Relaxed structures: R-3m Bi2Se3(0001) on R-3m Bi2Te2Se(0001)

1 cell of Bi2Se3(0001) on 1 of Bi2Te2Se(0001), with [2-1-10] along [1-210]; the film is strained by +3.8% and +3.8% in the plane and −4.1% along its normal. The learned potential PET-MAD placed the film on the substrate, for up to three pairs of terminations. DFT then relaxed up to 6 Å on each side of the interface, with the rest of the substrate held and the rest of the film rigid, and the same atoms of each slab alone.

The strained slab of R-3m Bi2Se3(0001) alone (6 Bi and 9 Se atoms), relaxed in r2SCAN+rVV10:
15
Lattice="4.3063 0 0 -2.1532 3.7294 0 0 0 38.4" pbc="T T F"
Se 2.167 3.674 6.53
Bi 2.166 1.19 7.995
Se 0.013 2.431 9.865
Bi 2.158 3.676 11.734
Se 2.158 1.19 13.21
Se 0.005 2.433 15.857
Bi 2.159 3.677 17.333
Se 2.158 1.19 19.2
Bi 0.005 2.433 21.067
Se 2.158 3.676 22.543
Se 2.159 1.19 25.19
Bi 0.005 2.434 26.666
Se 2.157 3.683 28.512
Bi 2.156 1.198 30.39
Se 0.004 2.444 31.839
